Relaxed structures from a DFT study of interstitial Cu at the intrinsic stacking fault on (111) in CdTe (F-43m)

They can include metastable forms and reference structures, such as a clean host or a free molecule. Learned potentials proposed many of the starting structures, and made any amorphous part.

A guest at one site (Cd60CuTe60, charge +1), relaxed in r2SCAN:
121
Lattice="13.9106 -8.0313 0 0 16.0625 0 0 0 18.9464" pbc="T T T"
Cd 2.318 4.012 -0.001
Te 11.586 -4.019 2.83
Te 4.638 -0.009 2.831
Te 9.276 -0.006 2.834
Te 13.906 0 2.83
Te 2.318 4.012 2.833
Te 6.96 4.013 2.831
Te 11.591 4.011 2.829
Te 4.64 8.031 2.831
Te 9.27 8.026 2.834
Te 13.908 8.022 2.831
Te 2.318 12.046 2.834
Te 6.955 12.043 2.829
Cd 13.905 -5.361 3.747
Cd 4.641 2.67 3.747
Cd 2.318 6.695 3.747
Cd 6.958 -1.345 3.767
Cd 11.593 -1.343 3.769
Cd 9.277 2.671 3.768
Cd 6.953 6.688 3.769
Cd 11.588 6.686 3.768
Cd -0.001 10.709 3.767
Cd 4.637 10.709 3.767
Cd 9.269 10.703 3.768
Cd 2.318 14.722 3.769
Te 13.898 -5.365 6.593
Te 6.96 -1.348 6.612
Te 11.593 -1.344 6.616
Te 4.647 2.666 6.594
Te 9.28 2.671 6.612
Te 13.908 2.68 6.612
Te 2.317 6.702 6.594
Te 6.953 6.688 6.616
Te 11.586 6.684 6.612
Te 4.638 10.711 6.612
Te 9.266 10.702 6.612
Te 2.318 14.722 6.616
Cd 2.317 1.346 7.497
Cd 6.964 1.329 7.538
Cd 0.009 5.344 7.497
Cd 4.626 5.345 7.496
Cd 2.318 9.377 7.538
Cd 11.582 9.36 7.537
Cd 4.639 -2.676 7.552
Cd 9.277 -2.686 7.551
Cd 11.597 1.334 7.552
Cd 9.269 5.345 7.552
Cd 13.908 5.356 7.551
Cd 6.948 9.365 7.552
Te 4.642 -2.652 10.404
Te 9.295 -2.701 10.404
Te 6.986 1.316 10.391
Te 11.619 1.325 10.404
Te 2.317 1.383 10.378
Te 0.041 5.326 10.378
Te 4.593 5.326 10.378
Te 9.251 5.33 10.404
Te 13.904 5.379 10.404
Te 11.559 9.347 10.391
Te 2.317 9.403 10.391
Te 6.926 9.356 10.404
Cu 2.317 4.011 10.596
Cd 13.812 -5.414 11.429
Cd 6.98 -1.355 11.373
Cd 11.539 -1.313 11.426
Cd 4.732 2.617 11.429
Cd 9.296 2.656 11.373
Cd 7.006 6.718 11.426
Cd 11.565 6.677 11.373
Cd 2.317 6.8 11.429
Cd 0.002 10.733 11.373
Cd 4.633 10.732 11.373
Cd 9.249 10.688 11.373
Cd 2.317 14.66 11.426
Te 13.9 -5.364 14.239
Te 2.318 -1.334 14.236
Te 6.96 -1.344 14.208
Te 11.599 -1.347 14.236
Te 4.646 2.667 14.24
Te 9.276 2.668 14.207
Te 2.318 6.7 14.24
Te 6.947 6.684 14.236
Te 11.586 6.688 14.208
Te 0.001 10.71 14.207
Te 4.634 10.71 14.207
Te 9.27 10.7 14.208
Cd 4.648 -2.682 15.165
Cd 9.267 -2.691 15.165
Cd 2.318 1.34 15.18
Cd 6.975 1.322 15.179
Cd 11.597 1.345 15.165
Cd 0.004 5.347 15.18
Cd 4.631 5.347 15.18
Cd 9.28 5.34 15.165
Cd 13.898 5.349 15.165
Cd 2.318 9.39 15.178
Cd 6.949 9.376 15.165
Cd 11.571 9.354 15.179
Te 9.272 -2.681 17.996
Te 2.318 1.334 18.007
Te 6.958 1.333 18.006
Te 11.591 1.335 17.996
Te -0.001 5.35 18.006
Te 4.636 5.35 18.007
Te 9.274 5.35 17.996
Te 2.318 9.37 18.006
Te 6.955 9.367 17.996
Te 11.588 9.364 18.006
Te -0.001 13.38 17.996
Te 4.637 13.38 17.996
Cd 11.586 -4.02 18.94
Cd 4.639 -0.008 18.94
Cd 9.278 -0.007 18.944
Cd 13.908 0 18.94
Cd 6.96 4.012 18.94
Cd 11.591 4.011 18.94
Cd 4.639 8.032 18.94
Cd 9.269 8.025 18.944
Cd 13.907 8.023 18.94
Cd 2.318 12.048 18.944
Cd 6.955 12.043 18.94

A guest at one site (Cd60CuTe60, charge +1), relaxed in r2SCAN:
121
Lattice="13.9106 -8.0313 0 0 16.0625 0 0 0 18.9464" pbc="T T T"
Cd 6.969 -4.019 0
Cd 4.696 -0.032 0.019
Cd 9.286 -0.006 0
Cd 6.977 4 0.005
Cd 2.345 12.039 0.005
Cu 1.437 1.85 1.528
Te 11.579 -4.005 2.835
Te 0.058 0.008 2.83
Te 4.672 -0.018 2.85
Te 9.282 0.008 2.837
Te 13.887 0.004 2.818
Te 2.343 3.964 2.83
Te 6.978 4.015 2.839
Te 11.619 4.027 2.829
Te 4.642 8.006 2.829
Te 9.261 8.053 2.818
Te 2.333 12.031 2.839
Te 6.954 12.039 2.837
Cd 9.265 -5.345 3.803
Cd 2.382 -1.376 3.81
Cd 6.994 -1.359 3.806
Cd 11.581 -1.332 3.803
Cd 4.703 2.644 3.81
Cd 9.3 2.682 3.791
Cd 6.965 6.685 3.798
Cd 11.509 6.68 3.795
Cd 2.29 6.774 3.795
Cd 0.014 10.708 3.798
Cd 4.648 10.686 3.791
Cd 13.843 -5.313 3.867
Te 9.282 -5.355 6.631
Te 2.335 -1.347 6.634
Te 6.967 -1.343 6.636
Te 11.6 -1.342 6.631
Te 4.654 2.671 6.634
Te 9.289 2.678 6.624
Te 2.333 6.663 6.616
Te 6.976 6.692 6.627
Te 11.627 6.698 6.616
Te 0.013 10.694 6.627
Te 4.646 10.698 6.624
Te 0.019 2.669 6.663
Cd 9.283 -2.68 7.586
Cd 2.35 1.323 7.592
Cd 6.977 1.334 7.585
Cd 11.6 1.336 7.58
Cd 4.667 5.348 7.582
Cd 0.002 5.36 7.588
Cd 9.3 5.355 7.567
Cd 2.333 9.35 7.567
Cd 6.963 9.368 7.58
Cd 11.59 9.369 7.587
Cd 0.023 13.366 7.582
Cd 4.653 13.372 7.585
Te 11.596 -6.696 10.425
Te 4.64 -2.677 10.425
Te 9.281 -2.679 10.423
Te 2.325 1.337 10.433
Te 6.958 1.339 10.425
Te 11.597 1.339 10.418
Te 4.644 5.349 10.421
Te 0.006 5.356 10.425
Te 9.283 5.355 10.408
Te 2.325 9.365 10.408
Te 6.959 9.369 10.418
Te 0.011 13.385 10.421
Cd 9.275 -5.355 11.365
Cd 2.325 -1.34 11.381
Cd 6.962 -1.34 11.363
Cd 11.596 -1.336 11.365
Cd 0.002 2.678 11.362
Cd 4.643 2.675 11.381
Cd 9.279 2.679 11.36
Cd 2.328 6.694 11.363
Cd 6.965 6.692 11.357
Cd 11.598 6.687 11.363
Cd 0.008 10.704 11.357
Cd 4.64 10.706 11.36
Te 13.877 -5.333 14.216
Te 2.321 -1.336 14.236
Te 6.963 -1.34 14.209
Te 11.586 -1.329 14.209
Te 4.638 2.677 14.236
Te 9.269 2.68 14.205
Te 2.324 6.7 14.208
Te 6.959 6.696 14.203
Te 11.591 6.688 14.208
Te 0.001 10.707 14.203
Te 4.634 10.714 14.205
Te 9.264 10.712 14.209
Cd 11.588 1.349 15.146
Cd 2.283 1.361 15.069
Cd 13.903 5.348 15.141
Cd -0.001 5.385 15.14
Cd 4.641 5.367 15.141
Cd 9.269 5.352 15.148
Cd 2.32 9.378 15.148
Cd 6.947 9.372 15.146
Cd 11.567 9.359 15.14
Cd 4.654 -2.678 15.154
Cd 9.279 -2.678 15.156
Cd 6.967 1.328 15.154
Te 4.65 -2.684 17.995
Te 9.28 -2.679 17.998
Te 13.896 -2.659 17.986
Te 2.336 1.331 18.045
Te 6.97 1.335 17.995
Te 11.588 1.344 17.988
Te 4.674 5.363 17.988
Te 9.276 5.352 17.99
Te 2.323 9.372 17.99
Te 6.951 9.374 17.988
Te 11.571 9.377 17.986
Te 0.013 13.352 17.988
Cd 11.592 -4.013 18.942
Cd 11.585 4.013 18.936
Cd 2.335 4.113 18.875
Cd 4.638 8.042 18.936
Cd 9.255 8.023 18.924
Cd 13.836 7.972 18.875
Cd 0 8.055 18.924

A guest at one site (Cd60CuTe60, charge +1), relaxed in r2SCAN:
121
Lattice="13.9106 -8.0313 0 0 16.0625 0 0 0 18.9464" pbc="T T T"
Cd 4.638 8.078 0.009
Cu 4.637 4.314 1.517
Te 11.614 -4.017 2.818
Te 4.637 -0.036 2.824
Te 9.264 -0.041 2.808
Te 13.902 0.001 2.828
Te 2.353 4.043 2.819
Te 6.922 4.043 2.819
Te 11.571 4.014 2.818
Te 9.283 8.032 2.828
Te 4.637 8.052 2.839
Te 2.309 12.031 2.826
Te 6.966 12.031 2.826
Te 0.011 16.021 2.808
Cd 9.29 -5.353 3.781
Cd 13.857 -5.439 3.784
Cd 6.954 -1.37 3.792
Cd 11.597 -1.345 3.787
Cd 9.329 2.593 3.784
Cd 13.895 2.679 3.781
Cd 2.316 6.747 3.799
Cd 6.958 6.747 3.799
Cd 11.588 6.686 3.787
Cd 4.638 10.733 3.796
Cd 2.321 14.692 3.792
Cd 4.637 2.579 3.856
Te 6.955 -1.349 6.62
Te 11.585 -1.339 6.616
Te 0.021 2.686 6.605
Te 9.254 2.686 6.605
Te 13.905 2.671 6.613
Te 2.318 6.693 6.624
Te 6.957 6.692 6.624
Te 11.6 6.692 6.616
Te 4.638 10.702 6.626
Te 9.281 10.702 6.613
Te 2.32 14.713 6.62
Te 4.638 2.679 6.652
Cd 11.605 -6.689 7.557
Cd 9.274 -2.688 7.569
Cd 13.904 -2.666 7.571
Cd 2.315 1.318 7.577
Cd 6.96 1.318 7.577
Cd 11.58 1.342 7.557
Cd 4.638 5.371 7.581
Cd 9.282 5.365 7.571
Cd 2.314 9.372 7.574
Cd 6.961 9.372 7.574
Cd 0.001 13.375 7.569
Cd 4.638 13.376 7.576
Te 9.275 -2.692 10.407
Te 2.316 1.325 10.414
Te 6.959 1.325 10.414
Te 11.59 1.328 10.397
Te 0.004 5.345 10.411
Te 4.638 5.342 10.422
Te 9.271 5.345 10.411
Te 2.319 9.354 10.414
Te 6.956 9.354 10.414
Te 11.596 9.359 10.397
Te 0 13.371 10.407
Te 4.638 13.374 10.413
Cd 11.591 -1.348 11.347
Cd 13.908 2.662 11.349
Cd 11.595 6.683 11.347
Cd 9.277 10.694 11.349
Cd 13.907 -5.365 11.352
Cd 6.958 -1.356 11.354
Cd 4.638 2.66 11.351
Cd 9.278 2.667 11.352
Cd 2.319 6.681 11.37
Cd 6.956 6.681 11.37
Cd 4.638 10.697 11.353
Cd 2.317 14.707 11.355
Te 13.904 -5.372 14.197
Te 6.96 -1.367 14.198
Te 11.59 -1.356 14.192
Te 4.638 2.619 14.205
Te 9.282 2.659 14.197
Te 2.321 6.675 14.225
Te 6.954 6.675 14.225
Te 11.596 6.675 14.192
Te 0.002 10.684 14.194
Te 4.638 10.697 14.198
Te 9.273 10.684 14.194
Te 2.315 14.695 14.198
Cd 9.279 -2.704 15.135
Cd 13.9 -2.699 15.13
Cd 2.295 1.304 15.13
Cd 6.98 1.304 15.129
Cd 11.599 1.317 15.137
Cd 4.638 5.294 15.058
Cd 9.286 5.333 15.13
Cd 13.907 5.327 15.135
Cd 11.587 9.348 15.137
Cd 2.325 9.366 15.143
Cd 6.951 9.366 15.143
Cd 4.638 13.371 15.145
Te 9.275 -2.702 17.977
Te 13.887 -2.668 17.977
Te 2.313 1.297 17.975
Te 6.962 1.297 17.975
Te 11.596 1.323 17.979
Te 4.638 5.354 18.035
Te 9.299 5.363 17.977
Te 2.317 9.365 17.985
Te 6.958 9.365 17.985
Te 11.59 9.354 17.979
Te 0 13.36 17.977
Te 4.638 13.373 17.987
Cd 11.585 -4.04 18.925
Cd 4.638 -0.021 18.931
Cd 9.293 -0.031 18.913
Cd 2.229 3.961 18.864
Cd 7.047 3.961 18.864
Cd 11.601 3.992 18.925
Cd 0.005 8.039 18.941
Cd 9.27 8.039 18.941
Cd 13.893 8 18.913
Cd 2.321 12.041 18.935
Cd 6.954 12.041 18.935

A guest at one site (Cd60CuTe60, charge +1), relaxed in r2SCAN:
121
Lattice="13.9106 -8.0313 0 0 16.0625 0 0 0 18.9464" pbc="T T T"
Cd 11.569 -4.033 0.003
Cd 13.851 7.997 0.017
Cd 2.291 12.037 0.003
Cu 3.197 1.846 1.526
Te 11.568 -4.018 2.836
Te 4.577 0.006 2.827
Te 9.286 0.019 2.816
Te 13.904 -0.028 2.826
Te 2.293 3.962 2.827
Te 6.968 4.023 2.832
Te 11.592 4.005 2.834
Te 4.659 8.033 2.816
Te 9.264 8.037 2.834
Te 13.874 8.011 2.847
Te 2.303 12.028 2.836
Te 6.928 12.056 2.826
Cd 13.843 -5.389 3.807
Cd 7.037 -1.353 3.792
Cd 11.582 -1.349 3.795
Cd 9.281 2.685 3.8
Cd 13.899 2.653 3.788
Cd 6.965 6.697 3.8
Cd 11.552 6.67 3.804
Cd 2.346 6.772 3.792
Cd 4.622 10.705 3.795
Cd 9.246 10.711 3.788
Cd 2.254 14.684 3.807
Cd 4.703 2.716 3.864
Te 13.892 -5.363 6.632
Te 6.919 -1.335 6.613
Te 11.57 -1.341 6.624
Te 9.264 2.673 6.628
Te 13.901 2.665 6.621
Te 2.303 6.661 6.613
Te 6.947 6.687 6.628
Te 11.579 6.686 6.634
Te 4.623 10.692 6.624
Te 9.258 10.707 6.621
Te 2.301 14.713 6.632
Te 4.617 2.666 6.66
Cd 9.246 -2.678 7.565
Cd 13.879 -2.686 7.579
Cd 2.286 1.32 7.589
Cd 6.957 1.335 7.585
Cd 11.583 1.335 7.577
Cd 9.263 5.349 7.584
Cd 13.893 5.339 7.582
Cd 4.634 5.358 7.585
Cd 2.303 9.347 7.565
Cd 6.947 9.365 7.577
Cd 11.569 9.363 7.582
Cd 4.613 13.364 7.579
Te 9.263 -2.679 10.405
Te 13.902 -2.685 10.419
Te 2.311 1.335 10.431
Te 6.951 1.333 10.422
Te 11.587 1.336 10.415
Te 4.63 5.354 10.422
Te 9.266 5.35 10.421
Te 13.907 5.352 10.423
Te 2.311 9.362 10.405
Te 6.95 9.368 10.415
Te 11.588 9.368 10.423
Te 4.625 13.383 10.419
Cd 13.903 -5.358 11.379
Cd 6.948 -1.346 11.36
Cd 11.582 -1.342 11.355
Cd 4.634 2.676 11.36
Cd 9.272 2.674 11.363
Cd 13.907 2.672 11.357
Cd 2.308 6.692 11.36
Cd 6.951 6.694 11.363
Cd 11.584 6.689 11.361
Cd 4.628 10.702 11.355
Cd 9.267 10.709 11.357
Cd 2.311 14.721 11.379
Te 9.278 -5.353 14.202
Te 13.909 -5.357 14.234
Te 2.315 -1.338 14.234
Te 6.956 -1.346 14.206
Te 11.588 -1.337 14.2
Te 4.669 2.696 14.214
Te 9.282 2.678 14.206
Te 2.312 6.698 14.206
Te 6.96 6.701 14.206
Te 11.584 6.689 14.206
Te 0.003 10.712 14.202
Te 4.635 10.705 14.2
Cd 9.278 -2.681 15.145
Cd 13.906 -2.666 15.139
Cd 6.98 1.325 15.138
Cd 11.6 1.338 15.143
Cd 2.353 1.359 15.066
Cd 4.637 5.383 15.138
Cd 2.316 9.376 15.145
Cd 6.959 9.378 15.143
Cd 4.643 13.377 15.139
Cd 9.268 5.352 15.153
Cd 13.893 5.351 15.152
Cd 11.58 9.357 15.152
Te 9.271 -2.681 17.987
Te 13.872 -2.671 17.986
Te 2.299 1.328 18.043
Te 6.975 1.344 17.984
Te 11.596 1.341 17.985
Te 13.897 5.345 17.993
Te 4.651 5.37 17.984
Te 9.266 5.351 17.995
Te 2.313 9.37 17.987
Te 6.958 9.373 17.985
Te 11.577 9.364 17.993
Te 4.623 13.35 17.986
Cd 6.962 -4.02 18.933
Cd 4.71 -0.061 18.873
Cd 9.291 -0.01 18.921
Cd 6.955 4.016 18.94
Cd 11.578 4.01 18.944
Cd 2.302 4.111 18.873
Cd -0.001 8.04 18.933
Cd 9.261 8.023 18.944
Cd 4.636 8.053 18.921

A guest at one site (Cd60CuTe60, charge +1), relaxed in r2SCAN:
121
Lattice="13.9106 -8.0313 0 0 16.0625 0 0 0 18.9464" pbc="T T T"
Cd 11.59 -3.96 0.016
Cd 9.257 0.002 -0.001
Cd 6.952 4.009 0.003
Cd 11.593 3.984 0.01
Cd 2.319 4.071 0.016
Cd 4.652 8.033 -0.001
Cd 0 8.057 0.01
Cd 2.316 12.016 0.01
Cd 6.957 12.04 0.003
Cd 0 15.966 0.073
Te 11.59 -4.016 2.84
Te 4.617 0.006 2.816
Te 9.268 -0.008 2.831
Te 2.32 4.015 2.84
Te 6.964 4.013 2.831
Te 11.592 4.004 2.837
Te -0.001 8.026 2.839
Te 4.641 8.023 2.831
Te 9.293 8.037 2.816
Te 2.317 12.036 2.837
Te 6.945 12.044 2.831
Te -0.001 0.002 2.868
Cd 9.264 -5.348 3.777
Cd 6.943 -1.337 3.766
Cd 11.59 -1.336 3.786
Cd -0.001 2.694 3.792
Cd 4.645 2.684 3.777
Cd 9.274 2.664 3.782
Cd 2.32 6.695 3.786
Cd 6.967 6.694 3.766
Cd 11.587 6.673 3.787
Cd -0.001 10.699 3.787
Cd 4.635 10.695 3.782
Cd 2.322 14.704 3.787
Te 6.949 -1.351 6.602
Te 11.597 -1.356 6.623
Te -0.001 2.664 6.63
Te 4.637 2.663 6.612
Te 9.275 2.66 6.615
Te 2.312 6.676 6.623
Te 6.96 6.68 6.602
Te 11.589 6.679 6.62
Te -0.001 10.693 6.62
Te 4.634 10.691 6.615
Te 9.272 10.694 6.612
Te 2.32 14.71 6.62
Cd 9.269 -2.687 7.547
Cd 4.641 5.344 7.547
Cd 2.322 1.324 7.561
Cd 6.956 1.322 7.555
Cd 11.592 1.323 7.563
Cd -0.001 5.338 7.587
Cd 9.27 5.335 7.558
Cd 2.317 9.354 7.563
Cd 6.953 9.353 7.555
Cd 11.588 9.356 7.561
Cd -0.001 13.368 7.556
Cd 4.64 13.366 7.558
Te 9.27 -2.689 10.394
Te 2.34 1.304 10.416
Te 6.955 1.317 10.4
Te 11.596 1.316 10.407
Te -0.001 5.322 10.443
Te 4.639 5.342 10.395
Te 9.266 5.326 10.402
Te 2.314 9.347 10.407
Te 6.954 9.348 10.4
Te 11.569 9.335 10.416
Te -0.001 13.359 10.401
Te 4.643 13.357 10.402
Cd 6.953 -1.357 11.346
Cd -0.001 2.616 11.265
Cd 9.274 2.648 11.345
Cd 4.653 2.674 11.341
Cd 11.587 6.648 11.339
Cd 6.956 6.674 11.347
Cd 4.635 10.68 11.346
Cd 9.256 10.705 11.341
Cd 2.322 14.68 11.339
Cd 11.581 -1.356 11.354
Cd 2.329 6.675 11.354
Cd -0.001 10.685 11.356
Te 6.956 -1.353 14.193
Te 11.587 -1.343 14.2
Te -0.001 2.683 14.247
Te 4.659 2.689 14.192
Te 9.273 2.654 14.192
Te 2.322 6.688 14.2
Te 6.953 6.678 14.193
Te 11.588 6.652 14.19
Te -0.001 10.696 14.203
Te 4.636 10.685 14.192
Te 9.249 10.721 14.192
Te 2.321 14.684 14.19
Cd 2.406 1.286 15.076
Cd 6.962 1.316 15.139
Cd 9.256 5.325 15.127
Cd 6.947 9.347 15.139
Cd 11.503 9.317 15.076
Cd 4.653 13.356 15.126
Cd 9.276 -2.668 15.161
Cd 11.592 1.334 15.151
Cd -0.001 5.405 15.169
Cd 4.633 5.364 15.161
Cd 2.317 9.365 15.151
Cd -0.001 13.365 15.151
Cu 0.001 1.637 16.672
Te 11.628 -6.663 17.978
Te 9.263 -2.676 17.994
Te 6.934 1.337 17.979
Te 11.581 1.324 17.989
Te 2.283 1.367 17.98
Te 9.284 5.314 17.968
Te -0.001 5.377 18
Te 4.646 5.356 17.994
Te 2.328 9.355 17.989
Te 6.976 9.368 17.979
Te 4.625 13.345 17.968
Te -0.001 13.35 17.99
Cd 4.69 -0.084 18.943
Cd 9.22 7.948 18.943

A guest at one site (Cd60CuTe60, charge +1), relaxed in r2SCAN:
121
Lattice="13.9106 -8.0313 0 0 16.0625 0 0 0 18.9464" pbc="T T T"
Cd 4.644 -0.003 0.003
Cd 2.319 4.024 0.003
Te 6.968 -4.01 2.825
Te 11.606 -4.009 2.82
Te -0.001 -0.001 2.83
Te 9.29 -0.003 2.828
Te 7.004 4.044 2.829
Te 11.613 4.022 2.824
Te 0.011 8.04 2.825
Te 4.643 8.047 2.828
Te 9.29 8.046 2.824
Te 2.331 12.056 2.82
Te 4.646 -0.004 2.852
Te 2.32 4.026 2.852
Cd 4.68 2.702 3.634
Cd 13.906 -5.364 3.771
Cd 9.289 -5.341 3.768
Cd 6.979 -1.34 3.768
Cd 11.611 -1.338 3.766
Cd 9.312 2.669 3.757
Cd 2.329 6.714 3.768
Cd 6.967 6.73 3.757
Cd 11.593 6.694 3.773
Cd 0.019 10.716 3.768
Cd 4.647 10.725 3.766
Cd 2.308 14.725 3.771
Te 13.905 -5.359 6.613
Te 9.279 -5.349 6.61
Te 6.954 -1.363 6.615
Te 11.596 -1.335 6.607
Te 4.616 2.665 6.619
Te 9.305 2.688 6.601
Te 2.296 6.704 6.615
Te 6.98 6.714 6.601
Te 11.598 6.696 6.612
Te 0.008 10.711 6.61
Te 4.641 10.711 6.607
Te 2.311 14.722 6.613
Cd 7.03 1.296 7.487
Cd 4.637 5.44 7.487
Cd 9.292 -2.68 7.565
Cd 13.895 -2.69 7.56
Cd 2.274 1.313 7.585
Cd 11.614 1.333 7.566
Cd 13.905 5.35 7.568
Cd 9.288 5.362 7.558
Cd 2.325 9.388 7.565
Cd 6.961 9.392 7.566
Cd 11.585 9.368 7.568
Cd 4.618 13.379 7.56
Cu 5.41 3.124 9.06
Te 9.258 -2.655 10.407
Te 13.883 -2.702 10.401
Te 2.275 1.314 10.433
Te 11.578 1.334 10.408
Te 6.929 1.412 10.401
Te 4.688 5.295 10.401
Te 13.902 5.331 10.41
Te 9.298 5.368 10.398
Te 2.329 9.346 10.407
Te 6.944 9.36 10.408
Te 11.567 9.374 10.41
Te 4.602 13.374 10.401
Cd 6.909 -1.372 11.337
Cd 2.266 6.67 11.337
Cd 13.869 -5.365 11.39
Cd 9.251 -5.342 11.362
Cd 11.583 -1.333 11.377
Cd 9.301 2.721 11.38
Cd 7.007 6.695 11.38
Cd 11.612 6.704 11.373
Cd -0.001 10.683 11.362
Cd 4.637 10.698 11.377
Cd 2.288 14.694 11.39
Cd 4.507 2.602 11.583
Te 9.274 -5.347 14.201
Te 2.321 -1.341 14.222
Te 6.959 -1.323 14.177
Te 11.604 -1.337 14.211
Te -0.001 2.681 14.222
Te 9.283 2.683 14.212
Te 2.334 6.689 14.177
Te 6.965 6.698 14.212
Te 11.6 6.698 14.209
Te 0.007 10.706 14.201
Te 4.643 10.718 14.211
Te 4.633 2.675 14.337
Cd 9.277 -2.67 15.14
Cd 2.326 9.369 15.14
Cd 11.586 -6.689 15.156
Cd 4.651 -2.667 15.156
Cd 2.279 1.316 15.203
Cd 6.997 1.324 15.183
Cd 11.605 1.339 15.155
Cd 0.016 5.361 15.156
Cd 4.645 5.398 15.183
Cd 9.286 5.362 15.16
Cd 6.962 9.381 15.155
Cd 0 13.378 15.156
Te 11.596 -6.686 17.991
Te 4.65 -2.67 17.993
Te 9.28 -2.672 17.979
Te 2.319 1.339 18.031
Te 6.965 1.338 18.014
Te 11.6 1.342 17.991
Te 0.012 5.362 17.993
Te 4.642 5.363 18.014
Te 9.286 5.362 17.994
Te 2.326 9.373 17.979
Te 6.962 9.376 17.991
Te 0.007 13.386 17.991
Cd 6.968 -4.011 18.932
Cd 11.599 -4.008 18.924
Cd 9.291 -0.003 18.935
Cd 6.971 4.025 18.926
Cd 11.603 4.017 18.932
Cd 0.011 8.04 18.932
Cd 4.643 8.048 18.935
Cd 9.28 8.04 18.932
Cd 13.902 8.026 18.939
Cd 2.328 12.049 18.924

A guest at one site (Cd60CuTe60, charge +1), relaxed in r2SCAN:
121
Lattice="13.9106 -8.0313 0 0 16.0625 0 0 0 18.9464" pbc="T T T"
Te 6.961 -4.015 2.821
Te 11.564 -4.004 2.821
Te 4.666 0.011 2.817
Te 9.286 0.007 2.821
Te 2.342 4.037 2.817
Te 6.957 4.017 2.828
Te 11.587 4.012 2.827
Te 0.003 8.037 2.821
Te 4.649 8.039 2.821
Te 9.267 8.03 2.827
Te 2.315 12.017 2.82
Te 13.901 8.026 2.88
Cd 13.904 -5.254 3.707
Cd 2.402 14.668 3.707
Cd 6.982 -1.344 3.756
Cd 11.6 -1.324 3.768
Cd 4.646 2.683 3.772
Cd 9.268 2.677 3.778
Cd 13.893 2.673 3.782
Cd 2.326 6.72 3.756
Cd 6.952 6.689 3.778
Cd 11.54 6.664 3.798
Cd 4.653 10.708 3.769
Cd 9.261 10.696 3.782
Cu 0.888 0.514 5.309
Te 13.893 -5.404 6.61
Te 11.593 -1.362 6.609
Te 6.976 -1.314 6.598
Te 4.658 2.69 6.612
Te 9.283 2.672 6.616
Te 13.904 2.664 6.617
Te 2.349 6.7 6.598
Te 6.955 6.705 6.616
Te 11.566 6.678 6.629
Te 4.617 10.723 6.609
Te 9.259 10.711 6.617
Te 2.265 14.735 6.609
Cd 4.726 -2.686 7.577
Cd 9.27 -2.684 7.584
Cd 11.591 1.319 7.575
Cd 2.394 1.383 7.65
Cd 6.972 1.352 7.585
Cd 9.244 5.338 7.589
Cd 13.854 5.318 7.598
Cd 0.036 5.438 7.577
Cd 4.656 5.363 7.585
Cd 11.531 9.34 7.598
Cd 2.31 9.371 7.584
Cd 6.937 9.38 7.575
Te 9.265 -2.681 10.417
Te 13.907 -2.695 10.402
Te 2.317 1.338 10.449
Te 6.953 1.337 10.417
Te 11.591 1.333 10.412
Te 9.265 5.35 10.424
Te 13.899 5.349 10.425
Te 4.633 5.354 10.417
Te 2.311 9.365 10.417
Te 6.95 9.372 10.412
Te 11.581 9.363 10.425
Te 4.619 13.392 10.402
Cd 13.892 -5.362 11.378
Cd 6.947 -1.34 11.364
Cd 11.587 -1.342 11.358
Cd 4.651 2.686 11.38
Cd 9.274 2.671 11.368
Cd 13.904 2.669 11.376
Cd 2.313 6.687 11.364
Cd 6.95 6.697 11.368
Cd 11.579 6.686 11.381
Cd 4.631 10.707 11.358
Cd 9.263 10.708 11.376
Cd 2.302 14.713 11.379
Te 9.282 -5.355 14.215
Te 2.318 -1.338 14.217
Te 6.956 -1.339 14.203
Te 11.596 -1.337 14.198
Te -0.001 2.678 14.217
Te 4.642 2.681 14.216
Te 9.278 2.677 14.207
Te 2.318 6.694 14.203
Te 6.957 6.698 14.207
Te 11.594 6.695 14.221
Te 0.003 10.717 14.216
Te 4.64 10.712 14.198
Cd 4.642 -2.678 15.147
Cd 9.278 -2.673 15.142
Cd 2.323 1.342 15.145
Cd 6.963 1.337 15.146
Cd 11.596 1.339 15.145
Cd 0.001 5.361 15.147
Cd 4.639 5.362 15.146
Cd 9.271 5.353 15.147
Cd 2.323 9.373 15.142
Cd 6.957 9.374 15.145
Cd 11.595 -6.694 15.167
Cd 0 13.389 15.168
Te 11.6 -6.69 18.017
Te 4.648 -2.679 17.987
Te 9.28 -2.668 17.983
Te 6.973 1.344 17.986
Te 11.603 1.348 17.985
Te 2.359 1.362 17.995
Te 0.003 5.366 17.987
Te 4.65 5.368 17.986
Te 9.273 5.355 17.988
Te 2.329 9.372 17.983
Te 6.968 9.376 17.985
Te 0.006 13.392 18.018
Cd 6.97 -4.014 18.925
Cd 11.597 -3.999 18.92
Cd 0.043 0.026 18.852
Cd 4.67 -0.007 18.919
Cd 9.29 0.007 18.927
Cd 2.328 4.049 18.918
Cd 6.957 4.017 18.933
Cd 11.583 4.018 18.932
Cd 0.008 8.044 18.926
Cd 4.65 8.043 18.927
Cd 9.271 8.023 18.932
Cd 2.335 12.044 18.92
